Relaxed structures: F-43m AlAs(111)A on R-3m Bi2Se3(0001)

4 cells of AlAs(111)A on 4 of Bi2Se3(0001), with [1-10] along [1-210]; the film is strained by +3.5% and +3.5% in the plane and −1.5% along its normal. The learned potential PET-MAD placed the film on the substrate, for up to three pairs of terminations. DFT then relaxed up to 6 Å on each side of the interface, with the rest of the substrate held and the rest of the film rigid, and the same atoms of each slab alone.

The strained slab of F-43m AlAs(111)A alone (28 Al and 28 As atoms), relaxed in r2SCAN+rVV10:
56
Lattice="8.2951 0 0 -4.1476 7.1838 0 0 0 35.84" pbc="T T F"
As 4.843 2.429 6.909
Al 4.836 0.348 8.425
Al -1.654 3.478 8.424
Al 3.043 3.471 8.419
As 0.691 4.827 8.886
Al 0.684 0.044 9.366
As 2.744 1.227 9.453
As 6.922 1.231 9.461
As 4.837 4.852 9.452
Al 0.686 4.833 11.552
Al 2.746 1.233 11.889
Al 6.922 1.233 11.892
Al 4.834 4.849 11.888
As 0.685 2.44 12.572
As 4.832 2.44 12.572
As -1.389 6.032 12.572
As 2.759 6.032 12.572
Al 0.685 2.44 15.029
Al 4.832 2.44 15.029
Al -1.389 6.032 15.029
Al 2.758 6.032 15.029
As 0.685 0.045 15.795
As 4.832 0.045 15.795
As -1.389 3.637 15.795
As 2.759 3.637 15.795
Al 0.685 0.045 18.252
Al 4.832 0.045 18.252
Al -1.389 3.637 18.252
Al 2.758 3.637 18.252
As 2.759 1.242 19.017
As 6.906 1.242 19.017
As 0.685 4.834 19.017
As 4.832 4.834 19.017
Al 2.758 1.243 21.475
Al 6.906 1.243 21.475
Al 0.685 4.835 21.475
Al 4.832 4.835 21.475
As 0.685 2.44 22.24
As 4.832 2.44 22.24
As -1.389 6.032 22.24
As 2.759 6.032 22.24
Al 0.661 2.459 24.705
Al 4.841 2.457 24.705
Al -1.396 6.022 24.706
Al 2.752 6.04 24.698
As -1.397 3.646 25.428
As 0.697 0.066 25.471
As 4.805 0.066 25.468
As 2.75 3.621 25.468
Al -1.405 3.656 27.888
Al 2.744 4.206 27.859
Al -3.963 6.966 27.866
Al 1.157 6.963 27.863
As 6.89 1.301 28.879
As 0.636 4.826 28.878
As 4.853 4.827 28.882

The interface (28 Al, 28 As, 24 Bi and 36 Se atoms), relaxed in r2SCAN+rVV10:
116
Lattice="8.2951 0 0 -4.1476 7.1838 0 0 0 64" pbc="T T F"
Se 0.008 0.007 7.224
Se 4.156 0.007 7.224
Se -2.066 3.599 7.224
Se 2.082 3.599 7.224
Bi 2.08 1.204 8.763
Bi 6.228 1.204 8.763
Bi 0.006 4.795 8.763
Bi 4.154 4.795 8.763
Se 0.005 2.398 10.7
Se 4.153 2.398 10.7
Se -2.069 5.99 10.7
Se 2.079 5.99 10.7
Bi 0 0 12.619
Bi 4.148 0 12.619
Bi -2.074 3.592 12.619
Bi 2.074 3.592 12.619
Se 2.074 1.197 14.178
Se 6.221 1.197 14.178
Se 0 4.789 14.178
Se 4.148 4.789 14.178
Se 0 2.395 16.924
Se 4.148 2.395 16.924
Se -2.074 5.986 16.924
Se 2.074 5.986 16.924
Bi 0 0 18.483
Bi 4.148 0 18.483
Bi -2.074 3.592 18.483
Bi 2.074 3.592 18.483
Se 2.074 1.197 20.419
Se 6.221 1.197 20.419
Se 0 4.789 20.419
Se 4.148 4.789 20.419
Bi 0 2.395 22.354
Bi 4.148 2.395 22.354
Bi -2.074 5.986 22.354
Bi 2.074 5.986 22.354
Se 0 0 23.913
Se 4.148 0 23.913
Se -2.074 3.592 23.913
Se 2.074 3.592 23.913
Se 2.074 1.197 26.659
Se 6.221 1.197 26.659
Se 0 4.789 26.659
Se 4.148 4.789 26.659
Bi 0 2.395 28.218
Bi 4.148 2.395 28.218
Bi -2.074 5.986 28.218
Bi 2.074 5.986 28.218
Se -2.073 3.589 30.137
Se 4.143 0 30.179
Se 8.292 0 30.177
Se 2.07 3.591 30.177
Bi 2.069 1.197 32.043
Bi 6.214 1.131 32.081
Bi 0.051 4.824 32.08
Bi 4.083 4.823 32.079
Se -0.004 2.393 33.607
Se 4.134 2.393 33.609
Se -2.082 5.994 33.608
Se 2.068 5.987 33.73
Al 0.099 2.332 36.24
Al 4.012 2.308 36.25
Al -2.071 6.139 36.25
As 2.064 3.757 36.511
As 0.165 7.083 36.502
As 3.995 7.101 36.511
As 6.202 3.597 36.575
Al 4.136 0.001 38.961
Al 8.279 0.003 38.972
Al 2.057 3.595 38.972
Al 6.207 3.594 39.062
As 2.061 1.198 39.777
As 6.205 1.193 39.775
As -0.009 4.796 39.775
As 4.124 4.797 39.776
Al 2.05 1.205 42.234
Al 6.197 1.205 42.234
Al -0.024 4.797 42.234
Al 4.123 4.797 42.234
As -0.024 2.402 42.999
As 4.124 2.402 42.999
As -2.098 5.994 42.999
As 2.05 5.994 42.999
Al -0.024 2.402 45.456
Al 4.123 2.402 45.456
Al -2.098 5.994 45.456
Al 2.05 5.994 45.456
As 4.124 0.007 46.222
As 8.271 0.007 46.222
As 2.05 3.599 46.222
As 6.197 3.599 46.222
Al 4.123 0.008 48.679
Al 8.271 0.008 48.679
Al 2.05 3.599 48.679
Al 6.197 3.599 48.679
As 2.05 1.204 49.445
As 6.197 1.204 49.445
As -0.024 4.796 49.445
As 4.124 4.796 49.445
Al 2.05 1.205 51.902
Al 6.197 1.205 51.902
Al -0.024 4.797 51.902
Al 4.123 4.797 51.902
As -0.029 2.404 52.591
As 4.128 2.404 52.589
As -2.098 5.988 52.589
As 2.049 5.996 52.838
Al -0.187 2.506 55.019
Al 4.268 2.502 55.02
Al -2.1 5.826 55.019
Al 2.043 6.015 55.407
As 0.09 0.089 55.862
As 3.997 0.086 55.87
As 2.042 3.483 55.864
As 6.188 3.607 56.073
Al 2.041 1.222 56.779

The strained slab of F-43m AlAs(111)A alone (28 Al and 28 As atoms), relaxed in r2SCAN+rVV10:
56
Lattice="8.2951 0 0 -4.1476 7.1838 0 0 0 33.6" pbc="T T F"
Al 0.158 2.293 6.646
Al 3.998 2.287 6.645
Al -2.065 6.154 6.645
As 6.222 3.581 6.715
As 2.075 3.772 6.656
As 0.184 7.067 6.653
As 3.983 7.078 6.657
Al 2.076 3.585 9.134
Al 0.005 7.172 9.131
Al 4.147 7.172 9.135
Al 6.223 3.582 9.228
As 2.075 1.188 9.96
As 6.222 1.181 9.95
As 0.007 4.784 9.951
As 4.142 4.784 9.951
Al 2.07 1.192 12.412
Al 6.217 1.192 12.412
Al -0.004 4.784 12.412
Al 4.144 4.784 12.412
As -0.004 2.389 13.177
As 4.144 2.389 13.177
As -2.078 5.981 13.177
As 2.07 5.981 13.177
Al -0.004 2.389 15.634
Al 4.144 2.389 15.634
Al -2.078 5.981 15.634
Al 2.07 5.981 15.634
As 2.07 3.586 16.4
As 6.218 3.586 16.4
As -0.004 7.178 16.4
As 4.144 7.178 16.4
Al 2.07 3.586 18.857
Al 6.217 3.586 18.857
Al -0.004 7.178 18.857
Al 4.144 7.178 18.857
As 2.07 1.191 19.623
As 6.218 1.191 19.623
As -0.004 4.783 19.623
As 4.144 4.783 19.623
Al 2.07 1.192 22.08
Al 6.217 1.192 22.08
Al -0.004 4.784 22.08
Al 4.144 4.784 22.08
As -0.008 2.391 22.769
As 4.148 2.391 22.767
As -2.078 5.975 22.767
As 2.069 5.982 23.016
Al -0.166 2.493 25.197
Al 4.289 2.489 25.198
Al -2.08 5.813 25.197
Al 2.063 6.002 25.584
As 0.11 0.076 26.041
As 4.017 0.073 26.048
As 2.062 3.47 26.042
As 6.208 3.594 26.251
Al 2.061 1.209 26.957
